Relaxed structures: Fm-3m BaO(100) on Pnma CaTiO3(010)

2 cells of BaO(100) on 1 of CaTiO3(010), with [010] along [001]; the film is strained by −1.3% and −2.8% in the plane and +1.7% along its normal. The learned potential PET-MAD placed the film on the substrate, for up to three pairs of terminations. DFT then relaxed up to 6 Å on each side of the interface, with the rest of the substrate held and the rest of the film rigid, and the same atoms of each slab alone.

The interface (14 Ba, 10 Ca, 44 O and 10 Ti atoms), relaxed in r2SCAN+rVV10:
78
Lattice="5.3625 0 0 0 5.4441 0 0 0 50.4" pbc="T T F"
O 3.027 2.587 7.211
O 5.021 5.307 7.211
Ca 2.774 0.259 7.42
Ca 5.277 2.984 7.421
O 1.096 1.595 8.827
O 1.587 4.319 8.827
Ti 0.003 0.055 9.063
Ti 2.682 2.776 9.062
O 3.775 1.091 9.376
O 4.27 3.814 9.375
O 0.396 0.098 11.022
Ca 5.337 2.506 11.048
O 2.286 2.821 11.023
Ca 2.708 5.226 11.048
O 3.803 1.143 12.605
O 4.24 3.865 12.605
Ti 0 0 12.909
Ti 2.681 2.722 12.909
O 1.122 1.579 13.213
O 1.559 4.302 13.213
Ca 2.637 0.225 14.814
O 3.089 2.623 14.814
Ca 0.044 2.947 14.814
O 4.954 5.345 14.814
O 1.122 1.579 16.415
O 1.559 4.302 16.415
Ti 0 0 16.719
Ti 2.681 2.722 16.719
O 3.803 1.143 17.023
O 4.24 3.865 17.023
O 0.408 0.099 18.624
Ca 5.319 2.497 18.624
O 2.273 2.821 18.624
Ca 2.725 5.219 18.624
O 3.792 1.136 20.238
O 4.257 3.859 20.237
Ti 2.659 2.7 20.524
Ti 0.005 5.417 20.519
O 1.106 1.605 20.816
O 1.581 4.326 20.814
Ca 2.661 0.198 22.439
O 3.029 2.638 22.421
Ca 0.015 2.918 22.44
O 5.018 5.359 22.42
O 1.195 1.507 24.137
O 1.49 4.23 24.138
Ti 5.34 0.043 24.344
Ti 2.701 2.766 24.344
O 3.872 1.21 24.466
O 4.175 3.931 24.466
O 2.59 2.72 26.359
Ba 5.35 2.698 26.376
O 0.092 5.441 26.36
Ba 2.694 5.421 26.375
Ba 2.672 2.711 29.193
O 5.339 2.717 29.232
Ba 0.009 5.433 29.193
O 2.702 5.442 29.231
Ba 0 2.713 31.987
O 2.681 2.713 31.987
O 0 5.435 31.987
Ba 2.681 5.435 31.987
O 0 2.713 34.792
Ba 2.681 2.713 34.792
Ba 0 5.435 34.792
O 2.681 5.435 34.792
Ba 0 2.713 37.597
O 2.681 2.713 37.597
O 0 5.435 37.597
Ba 2.681 5.435 37.597
Ba 2.682 2.715 40.414
Ba 0.001 5.437 40.414
O 5.358 2.713 40.479
O 2.676 5.435 40.479
O 2.68 2.701 43.034
O 5.361 5.423 43.034
Ba 0 2.71 43.198
Ba 2.682 5.432 43.198

The strained slab of Fm-3m BaO(100) alone (14 Ba and 14 O atoms), relaxed in r2SCAN+rVV10:
28
Lattice="5.3625 0 0 0 5.4441 0 0 0 30.24" pbc="T T F"
Ba 5.36 2.709 6.722
Ba 2.679 5.431 6.722
O 2.679 2.705 6.878
O 5.36 5.427 6.878
O 5.36 2.709 9.406
O 2.679 5.431 9.406
Ba 2.679 2.709 9.5
Ba 5.361 5.431 9.5
Ba 0 2.71 12.315
O 2.681 2.71 12.315
O 0 5.432 12.315
Ba 2.681 5.432 12.315
O 0 2.71 15.12
Ba 2.681 2.71 15.12
Ba 0 5.432 15.12
O 2.681 5.432 15.12
Ba 0 2.71 17.925
O 2.681 2.71 17.925
O 0 5.432 17.925
Ba 2.681 5.432 17.925
Ba 2.682 2.713 20.742
Ba 0 5.435 20.742
O 5.357 2.71 20.807
O 2.676 5.432 20.807
O 2.679 2.699 23.362
O 5.36 5.421 23.362
Ba 0 2.708 23.527
Ba 2.681 5.43 23.527

The interface (14 Ba, 10 Ca, 44 O and 10 Ti atoms), relaxed in r2SCAN+rVV10:
78
Lattice="5.3625 0 0 0 5.4441 0 0 0 50.4" pbc="T T F"
O 3.849 1.16 6.876
O 4.197 3.883 6.872
Ti 5.262 0.09 7.231
Ti 2.783 2.813 7.231
O 1.206 1.425 7.397
O 1.479 4.148 7.399
Ca 2.592 0.178 8.9
Ca 0.092 2.899 8.9
O 3.115 2.633 9.037
O 4.931 5.353 9.036
O 1.131 1.59 10.613
O 1.552 4.312 10.614
Ti 2.668 2.653 10.952
Ti 0.013 5.375 10.953
O 3.813 1.172 11.256
O 4.233 3.894 11.256
O 0.408 0.099 12.823
Ca 5.319 2.497 12.823
O 2.273 2.821 12.823
Ca 2.725 5.219 12.823
O 3.803 1.143 14.423
O 4.24 3.865 14.423
Ti 0 0 14.728
Ti 2.681 2.722 14.728
O 1.122 1.579 15.032
O 1.559 4.302 15.032
Ca 2.637 0.225 16.633
O 3.089 2.623 16.633
Ca 0.044 2.947 16.633
O 4.954 5.345 16.633
O 1.122 1.579 18.233
O 1.559 4.302 18.233
Ti 0 0 18.538
Ti 2.681 2.722 18.538
O 3.803 1.143 18.842
O 4.24 3.865 18.842
O 0.403 0.096 20.434
Ca 5.327 2.503 20.415
O 2.277 2.818 20.433
Ca 2.718 5.224 20.415
O 3.788 1.112 22.064
O 4.252 3.834 22.064
Ti 0.005 0.044 22.363
Ti 2.683 2.764 22.361
O 1.1 1.589 22.627
O 1.577 4.311 22.627
Ca 2.728 0.238 24.12
Ca 5.317 2.962 24.121
O 3.021 2.606 24.246
O 5.021 5.327 24.246
O 2.604 0.144 26.564
O 0.079 2.867 26.562
Ba 5.337 0.166 26.731
Ba 2.708 2.887 26.733
Ba 2.675 0.139 29.518
Ba 0.013 2.861 29.521
O 5.344 0.123 29.58
O 2.701 2.846 29.581
Ba 0.003 0.136 32.32
O 2.684 0.136 32.32
O 0.003 2.858 32.32
Ba 2.684 2.858 32.32
O 0.003 0.136 35.125
Ba 2.684 0.136 35.125
Ba 0.003 2.858 35.125
O 2.684 2.858 35.125
Ba 0.003 0.136 37.93
O 2.684 0.136 37.93
O 0.003 2.858 37.93
Ba 2.684 2.858 37.93
Ba 2.685 0.138 40.747
Ba 0.003 2.86 40.747
O 5.36 0.136 40.812
O 2.679 2.858 40.812
O 2.682 0.124 43.367
O 0.001 2.846 43.367
Ba 0.003 0.133 43.532
Ba 2.684 2.855 43.532
